Relaxed point defects in Pb2Bi2Te5 (P-3m1)

Each is one defect in a periodic cell, named by the atoms that it adds and removes. Nearby atoms may have rearranged, and its site needn't be the most stable one. Unless it was free, the lattice is the bulk crystal's, which may come from another functional.

Pb in place of one Te atom (Bi14Pb15Te34, charge -2), relaxed in r2SCAN+rVV10:
63
Lattice="-8.9514 7.7522 0 -11.1893 -3.8761 0 -2.2379 3.8761 17.9557" pbc="T T T"
Pb -11.192 -1.295 1.951
Pb -6.749 -1.276 1.955
Pb -17.879 2.569 1.99
Pb -13.43 2.553 1.96
Pb -8.958 2.611 2
Pb -4.503 2.571 1.996
Pb -11.163 6.481 1.963
Te -15.681 1.323 3.795
Te -11.185 1.284 3.818
Te -6.694 1.282 3.807
Te -2.215 1.298 3.832
Te -8.961 5.148 3.806
Te -17.91 5.166 3.812
Te -13.43 5.176 3.823
Bi -4.502 0.025 5.848
Bi -15.682 3.859 5.85
Bi -11.185 3.893 5.84
Bi -6.725 3.875 5.828
Bi -13.288 -0.081 6.04
Bi -9.089 -0.082 6.04
Bi -8.967 7.917 6.04
Te -13.446 2.605 7.516
Te -8.974 2.593 7.52
Te -4.51 2.597 7.522
Te -6.74 6.449 7.527
Te -15.691 6.453 7.527
Te -11.231 6.471 7.522
Pb -11.207 -1.293 8.015
Te -15.627 1.285 10.375
Te -11.161 1.293 10.358
Te -6.688 1.285 10.373
Te -17.869 5.156 10.365
Te -13.395 5.165 10.374
Te -8.915 5.166 10.376
Te -11.164 9.041 10.372
Bi -13.415 -0.002 12.067
Bi -15.636 3.872 12.065
Bi -11.173 3.877 12.062
Bi -6.697 3.868 12.067
Bi -17.894 7.748 12.064
Bi -13.429 7.74 12.069
Bi -8.935 7.746 12.069
Te -13.42 2.582 14.049
Te -8.947 2.57 14.047
Te -15.668 6.463 14.048
Te -4.471 2.584 14.059
Te -11.191 6.449 14.054
Te -20.142 6.456 14.055
Te -6.713 6.458 14.051
Pb -11.179 1.297 16.032
Pb -17.896 5.167 16.031
Pb -13.434 5.168 16.033
Pb -8.936 5.167 16.029
Pb -4.46 5.157 16.029
Pb -15.656 9.042 16.041
Pb -11.176 9.025 16.029
Te -15.668 3.874 17.915
Te -11.195 3.874 17.906
Te -6.699 3.873 17.916
Te -2.246 3.87 17.901
Te -13.422 7.744 17.917
Te -8.938 7.742 17.895
Te -17.902 7.757 17.914

Pb in place of one Te atom (Bi14Pb15Te34, charge -1, atomic moments summing to 0.6 μB), relaxed in r2SCAN+rVV10:
63
Lattice="-8.9514 7.7522 0 -11.1893 -3.8761 0 -2.2379 3.8761 17.9557" pbc="T T T"
Pb -13.415 2.559 1.947
Pb -11.19 -1.287 1.95
Pb -6.743 -1.286 1.954
Pb -17.877 2.581 1.986
Pb -8.96 2.599 1.978
Pb -4.492 2.566 1.985
Pb -11.171 6.506 1.964
Te -15.664 1.313 3.823
Te -11.182 1.287 3.834
Te -6.685 1.286 3.815
Te -8.957 5.14 3.815
Te -17.909 5.167 3.825
Te -13.419 5.172 3.838
Te -2.211 1.301 3.859
Bi -4.483 0.025 5.838
Bi -15.692 3.896 5.847
Bi -11.182 3.875 5.834
Bi -6.728 3.874 5.837
Bi -9.029 -0.049 6.044
Bi -13.398 0.007 6.05
Bi -8.952 7.817 6.062
Te -13.46 2.629 7.545
Te -8.965 2.597 7.541
Te -4.527 2.595 7.549
Te -11.228 6.445 7.541
Te -6.723 6.436 7.554
Te -15.669 6.469 7.551
Pb -11.231 -1.286 7.889
Te -11.156 1.258 10.349
Te -17.905 5.18 10.344
Te -15.636 1.28 10.375
Te -6.69 1.286 10.379
Te -13.403 5.164 10.373
Te -8.916 5.165 10.375
Te -11.155 9.038 10.363
Bi -11.177 3.892 12.047
Bi -13.411 -0.017 12.055
Bi -15.634 3.852 12.058
Bi -6.702 3.871 12.065
Bi -17.895 7.743 12.063
Bi -13.442 7.742 12.07
Bi -8.939 7.749 12.059
Te -13.437 2.582 14.03
Te -8.954 2.578 14.045
Te -11.187 6.432 14.042
Te -15.656 6.455 14.044
Te -6.709 6.462 14.049
Te -4.477 2.577 14.053
Te -20.142 6.453 14.055
Pb -11.173 1.301 16.019
Pb -17.9 5.159 16.039
Pb -13.432 5.169 16.028
Pb -8.936 5.17 16.027
Pb -4.464 5.154 16.024
Pb -15.66 9.041 16.028
Pb -11.18 9.029 16.028
Te -13.421 -0.007 17.912
Te -15.658 3.87 17.918
Te -11.185 3.868 17.916
Te -6.698 3.872 17.919
Te -13.422 7.746 17.922
Te -8.939 7.746 17.902
Te -17.903 7.755 17.919

Bi in place of one Pb atom (Bi33Pb31Te80, charge +1), relaxed in r2SCAN+rVV10:
144
Lattice="17.9029 0 0 8.9514 15.5043 0 0 0 17.9557" pbc="T T T"
Te 4.476 -0.001 -0.002
Te 13.427 0 -0.002
Te 17.903 0.052 0.048
Te 15.708 3.851 0.045
Te 20.095 3.85 0.046
Pb 4.485 2.58 1.933
Pb 8.948 2.581 1.933
Pb 13.408 2.581 1.933
Bi 17.897 2.579 1.946
Pb 6.711 6.456 1.94
Pb 11.183 6.455 1.939
Pb 15.653 6.467 1.934
Pb 20.146 6.468 1.933
Pb 8.948 10.329 1.939
Pb 13.422 10.331 1.932
Pb 17.9 10.336 1.931
Pb 22.376 10.33 1.934
Pb 11.192 14.196 1.935
Pb 15.666 14.206 1.931
Pb 20.134 14.205 1.931
Pb 24.606 14.193 1.933
Te 2.198 1.32 3.813
Te 15.714 1.32 3.812
Te 17.909 5.118 3.809
Te 6.72 1.298 3.863
Te 11.191 1.296 3.863
Te 4.482 5.172 3.863
Te 8.956 5.169 3.864
Te 13.43 5.173 3.863
Te 6.718 9.047 3.864
Te 11.195 9.047 3.863
Te 15.669 9.052 3.863
Te 20.146 9.051 3.864
Te 8.956 12.921 3.863
Te 13.435 12.922 3.864
Te 17.907 12.925 3.867
Te 22.38 12.92 3.865
Bi 8.941 0.021 5.857
Bi 17.896 0.006 5.87
Bi 6.704 3.889 5.871
Bi 11.179 3.886 5.871
Bi 15.654 3.881 5.872
Bi 20.131 3.881 5.872
Bi 8.943 7.756 5.874
Bi 13.412 7.754 5.871
Bi 17.893 7.78 5.886
Bi 22.376 7.754 5.871
Bi 11.175 11.629 5.87
Bi 15.643 11.625 5.858
Bi 20.145 11.624 5.857
Bi 24.613 11.629 5.871
Bi 13.439 15.5 5.885
Bi 22.348 15.497 5.886
Te 4.471 2.589 7.533
Te 8.948 2.592 7.532
Te 13.427 2.585 7.533
Te 17.899 2.587 7.532
Te 6.711 6.465 7.536
Te 11.186 6.464 7.535
Te 15.663 6.462 7.531
Te 20.136 6.463 7.531
Te 8.949 10.339 7.535
Te 13.422 10.338 7.532
Te 17.899 10.332 7.53
Te 22.378 10.338 7.533
Te 11.189 14.221 7.53
Te 15.658 14.218 7.529
Te 20.143 14.218 7.53
Te 24.614 14.22 7.528
Te 2.24 1.289 10.415
Te 6.714 1.292 10.415
Te 11.193 1.293 10.414
Te 15.668 1.289 10.414
Te 4.479 5.165 10.415
Te 8.956 5.176 10.421
Te 13.429 5.165 10.416
Te 17.906 5.164 10.414
Te 6.721 9.036 10.422
Te 11.186 9.036 10.423
Te 15.666 9.038 10.415
Te 20.145 9.036 10.415
Te 8.955 12.917 10.416
Te 13.426 12.918 10.414
Te 17.906 12.915 10.417
Te 22.386 12.915 10.415
Bi 0.008 -0.001 12.073
Bi 2.244 3.87 12.072
Bi 6.72 3.867 12.076
Bi 11.202 3.867 12.078
Bi 15.677 3.869 12.073
Bi 4.478 7.746 12.077
Bi 8.961 7.748 12.073
Bi 13.443 7.747 12.076
Bi 17.911 7.748 12.074
Bi 6.72 11.628 12.077
Bi 11.201 11.629 12.076
Bi 15.67 11.623 12.08
Bi 20.152 11.621 12.08
Bi 13.436 15.5 12.074
Bi 17.912 15.502 12.079
Bi 22.387 15.499 12.073
Te 4.469 2.582 14.092
Te 8.946 2.579 14.089
Te 13.424 2.578 14.092
Te 17.898 2.582 14.088
Te 6.696 6.45 14.108
Te 11.195 6.45 14.109
Te 15.661 6.454 14.091
Te 20.135 6.456 14.091
Te 13.421 10.332 14.088
Te 17.897 10.335 14.086
Te 22.374 10.332 14.089
Te 8.947 10.351 14.109
Te 11.184 14.212 14.091
Te 15.66 14.207 14.085
Te 20.135 14.205 14.084
Te 24.611 14.212 14.091
Pb 2.249 1.293 15.995
Pb 6.718 1.29 16.01
Pb 11.191 1.288 16.009
Pb 15.663 1.291 15.996
Pb 4.496 5.182 15.992
Pb 8.954 5.169 16.015
Pb 13.416 5.18 15.992
Pb 17.907 5.179 15.996
Pb 6.714 9.05 16.015
Pb 11.194 9.052 16.016
Pb 15.672 9.052 16.009
Pb 20.139 9.053 16.01
Pb 8.955 12.905 15.99
Pb 13.436 12.926 16.009
Pb 17.906 12.925 16.009
Pb 22.377 12.926 16.009
Te 8.951 0 17.953
Te 6.707 3.875 17.952
Te 11.193 3.875 17.951
Te 4.475 7.749 17.951
Te 13.429 7.746 17.951
Te 8.951 7.751 17.951
Te 17.903 7.753 17.954
Te 6.717 11.631 17.952
Te 11.186 11.631 17.951
Te 15.664 11.628 17.953
Te 20.141 11.628 17.953

Bi in place of one Te atom (Bi33Pb32Te79, charge -1), relaxed in r2SCAN+rVV10:
144
Lattice="17.9029 0 0 8.9514 15.5043 0 0 0 17.9557" pbc="T T T"
Te 0 0 0.001
Te 4.474 0.001 0.001
Te 8.951 0 0
Te 13.429 0.001 0.002
Te 2.236 3.876 0
Te 15.665 3.876 0
Te 17.902 7.751 0.002
Te 22.373 7.751 -0.001
Te 15.666 11.63 -0.001
Te 20.139 11.63 -0.001
Pb 8.944 2.591 1.944
Pb 13.414 10.327 1.945
Pb 17.898 10.33 1.944
Pb 22.381 10.329 1.943
Pb 15.655 14.211 1.944
Pb 20.138 14.212 1.944
Pb 4.452 2.59 1.975
Pb 13.435 2.589 1.974
Pb 17.895 2.579 1.962
Pb 11.196 6.449 1.967
Pb 15.659 6.438 1.975
Pb 20.133 6.439 1.974
Pb 6.7 6.453 1.966
Pb 8.947 10.345 1.967
Pb 11.167 14.217 1.976
Pb 24.624 14.219 1.974
Te 4.515 5.193 3.83
Te 13.397 5.188 3.832
Te 8.953 12.88 3.826
Te 2.235 1.298 3.87
Te 6.716 1.295 3.861
Te 11.19 1.294 3.861
Te 15.672 1.298 3.869
Te 8.955 5.173 3.861
Te 17.906 5.164 3.873
Te 11.191 9.049 3.86
Te 15.669 9.048 3.862
Te 20.143 9.049 3.861
Te 6.714 9.05 3.862
Te 13.432 12.924 3.862
Te 17.905 12.925 3.855
Te 22.38 12.925 3.861
Bi 4.455 0.009 5.878
Bi 8.94 0.008 5.876
Bi 13.428 0.013 5.876
Bi 6.687 3.883 5.865
Bi 11.196 3.883 5.865
Bi 13.424 7.741 5.864
Bi 17.895 7.746 5.878
Bi 22.363 7.742 5.865
Bi 8.942 7.756 5.864
Bi 11.167 11.645 5.862
Bi 15.653 11.631 5.877
Bi 20.134 11.634 5.876
Bi 24.618 11.648 5.865
Bi 17.892 0.111 6.011
Bi 15.749 3.828 6.007
Bi 20.04 3.831 6.004
Te 4.478 2.584 7.544
Te 8.949 2.595 7.518
Te 13.42 2.585 7.544
Te 6.71 6.464 7.529
Te 11.188 6.463 7.528
Te 15.664 6.47 7.546
Te 20.138 6.468 7.546
Te 8.948 10.342 7.528
Te 13.416 10.336 7.518
Te 17.902 10.338 7.533
Te 22.386 10.338 7.518
Te 11.192 14.212 7.545
Te 15.663 14.215 7.533
Te 20.14 14.219 7.532
Te 24.607 14.214 7.546
Bi 17.897 2.589 7.862
Te 2.244 1.288 10.426
Te 6.723 1.282 10.431
Te 11.181 1.283 10.431
Te 15.658 1.284 10.429
Te 4.482 5.167 10.43
Te 8.953 5.164 10.426
Te 13.425 5.166 10.429
Te 17.904 5.175 10.427
Te 6.716 9.04 10.427
Te 11.189 9.04 10.425
Te 15.662 9.05 10.428
Te 20.144 9.046 10.428
Te 8.951 12.914 10.43
Te 13.432 12.91 10.431
Te 17.903 12.91 10.44
Te 22.374 12.909 10.43
Bi 2.251 3.877 12.09
Bi 6.729 3.87 12.094
Bi 11.191 3.87 12.093
Bi 15.668 3.875 12.091
Bi 8.96 7.746 12.092
Bi 4.488 7.751 12.094
Bi 13.431 7.752 12.093
Bi 17.91 7.772 12.091
Bi 6.72 11.616 12.095
Bi 11.198 11.617 12.095
Bi 15.669 11.621 12.1
Bi 20.152 11.619 12.099
Bi 8.959 15.495 12.091
Bi 13.452 15.488 12.093
Bi 17.911 15.497 12.1
Bi 22.368 15.486 12.094
Te 4.47 2.579 14.09
Te 8.948 2.577 14.093
Te 13.426 2.579 14.09
Te 17.9 2.581 14.091
Te 6.707 6.453 14.086
Te 11.188 6.453 14.087
Te 15.663 6.456 14.089
Te 20.135 6.455 14.089
Te 8.948 10.333 14.088
Te 13.423 10.331 14.095
Te 17.899 10.33 14.1
Te 22.375 10.331 14.096
Te 11.183 14.21 14.09
Te 15.656 14.212 14.101
Te 20.14 14.208 14.099
Te 24.614 14.211 14.089
Pb 2.244 1.295 16.026
Pb 6.713 1.305 16.031
Pb 11.197 1.302 16.029
Pb 15.668 1.295 16.025
Pb 4.485 5.175 16.025
Pb 8.955 5.184 16.044
Pb 13.427 5.175 16.025
Pb 17.906 5.174 16.025
Pb 6.73 9.039 16.045
Pb 11.181 9.04 16.045
Pb 15.665 9.041 16.031
Pb 20.15 9.04 16.03
Pb 8.956 12.917 16.026
Pb 13.422 12.924 16.03
Pb 17.906 12.924 16.024
Pb 22.392 12.924 16.029
Te 8.955 7.75 17.918
Te 6.71 3.874 17.954
Te 11.19 3.873 17.953
Te 13.433 7.753 17.953
Te 11.191 11.631 17.954
Te 24.614 11.631 17.953

Pb in place of one Bi atom (Bi31Pb33Te80, charge -1), relaxed in r2SCAN+rVV10:
144
Lattice="17.9029 0 0 8.9514 15.5043 0 0 0 17.9557" pbc="T T T"
Te 0.001 0.001 0
Te 8.95 0.003 -0.001
Te 4.476 7.752 -0.002
Te 13.426 7.752 -0.001
Te 17.903 7.752 -0.001
Te 15.663 11.63 0
Te 20.142 11.63 0
Pb 8.947 2.585 1.949
Pb 15.655 6.451 1.944
Pb 20.143 6.451 1.943
Pb 13.415 10.33 1.945
Pb 17.899 10.333 1.939
Pb 22.382 10.33 1.943
Pb 15.659 14.217 1.944
Pb 20.137 14.217 1.944
Pb 4.467 2.58 1.957
Pb 13.427 2.576 1.956
Pb 17.897 2.569 1.964
Pb 6.712 6.456 1.95
Pb 11.183 6.455 1.951
Pb 8.947 10.34 1.958
Pb 11.174 14.215 1.969
Pb 24.622 14.216 1.964
Te 2.271 1.312 3.834
Te 15.64 1.314 3.832
Te 8.956 12.888 3.833
Te 6.725 1.304 3.853
Te 11.186 1.303 3.853
Te 4.488 5.178 3.855
Te 8.955 5.175 3.868
Te 13.422 5.175 3.853
Te 17.907 5.174 3.861
Te 6.719 9.039 3.854
Te 11.191 9.04 3.853
Te 15.67 9.048 3.858
Te 20.146 9.049 3.857
Te 13.434 12.924 3.862
Te 17.907 12.925 3.858
Te 22.382 12.924 3.861
Bi 8.94 0.01 5.866
Pb 17.891 0.006 5.898
Bi 6.694 3.878 5.868
Bi 11.188 3.876 5.867
Bi 15.686 3.873 5.898
Bi 20.1 3.875 5.9
Bi 8.941 7.768 5.869
Bi 13.414 7.756 5.867
Bi 17.895 7.758 5.874
Bi 22.373 7.759 5.867
Bi 15.656 11.634 5.877
Bi 20.132 11.636 5.875
Bi 11.189 11.664 5.898
Bi 24.598 11.668 5.899
Bi 13.393 15.488 5.897
Bi 22.393 15.489 5.897
Te 4.463 2.582 7.535
Te 8.948 2.591 7.527
Te 13.433 2.583 7.535
Te 6.712 6.466 7.529
Te 11.186 6.463 7.528
Te 15.658 6.472 7.531
Te 20.143 6.477 7.531
Te 13.43 10.334 7.534
Te 17.901 10.34 7.533
Te 22.37 10.336 7.534
Te 8.948 10.354 7.534
Te 15.67 14.216 7.532
Te 20.125 14.219 7.529
Te 17.898 2.667 7.577
Te 11.252 14.177 7.576
Te 24.545 14.178 7.576
Te 2.24 1.291 10.416
Te 6.717 1.287 10.417
Te 11.191 1.287 10.418
Te 15.667 1.29 10.416
Te 4.476 5.169 10.417
Te 8.954 5.166 10.416
Te 13.43 5.167 10.417
Te 17.905 5.191 10.428
Te 6.712 9.043 10.418
Te 11.193 9.043 10.416
Te 15.671 9.045 10.426
Te 20.138 9.045 10.425
Te 8.953 12.919 10.416
Te 13.448 12.906 10.427
Te 17.902 12.909 10.427
Te 22.36 12.907 10.427
Bi 2.245 3.879 12.08
Bi 6.723 3.874 12.083
Bi 11.195 3.873 12.083
Bi 15.674 3.878 12.08
Bi 4.482 7.749 12.084
Bi 8.959 7.747 12.083
Bi 13.435 7.748 12.083
Bi 17.91 7.753 12.095
Bi 6.716 11.624 12.08
Bi 11.203 11.624 12.08
Bi 15.674 11.622 12.097
Bi 20.144 11.622 12.095
Bi 8.96 15.502 12.077
Bi 13.439 15.497 12.08
Bi 17.911 15.498 12.084
Bi 22.383 15.497 12.08
Te 4.468 2.58 14.085
Te 8.946 2.575 14.08
Te 13.424 2.581 14.085
Te 17.897 2.582 14.088
Te 6.706 6.458 14.08
Te 11.185 6.458 14.081
Te 15.656 6.456 14.091
Te 20.138 6.457 14.091
Te 8.945 10.336 14.085
Te 13.417 10.33 14.092
Te 17.896 10.335 14.116
Te 22.375 10.333 14.091
Te 11.184 14.21 14.087
Te 15.66 14.213 14.091
Te 20.136 14.213 14.091
Te 24.612 14.211 14.088
Pb 2.244 1.3 16.019
Pb 6.712 1.305 16.026
Pb 11.195 1.304 16.025
Pb 15.665 1.299 16.021
Pb 4.483 5.167 16.024
Pb 8.954 5.173 16.026
Pb 13.423 5.167 16.026
Pb 17.905 5.17 16.02
Pb 6.725 9.048 16.025
Pb 11.182 9.048 16.027
Pb 15.665 9.048 16.017
Pb 20.146 9.048 16.017
Pb 8.954 12.923 16.02
Pb 13.428 12.927 16.02
Pb 17.906 12.929 16.017
Pb 22.385 12.927 16.02
Te 6.72 3.881 17.935
Te 11.183 3.881 17.935
Te 8.95 7.744 17.935
Te 4.473 0 17.952
Te 13.428 -0.001 17.952
Te 15.667 3.876 17.952
Te 20.138 3.877 17.951
Te 11.189 11.63 17.952
Te 24.616 11.631 17.952
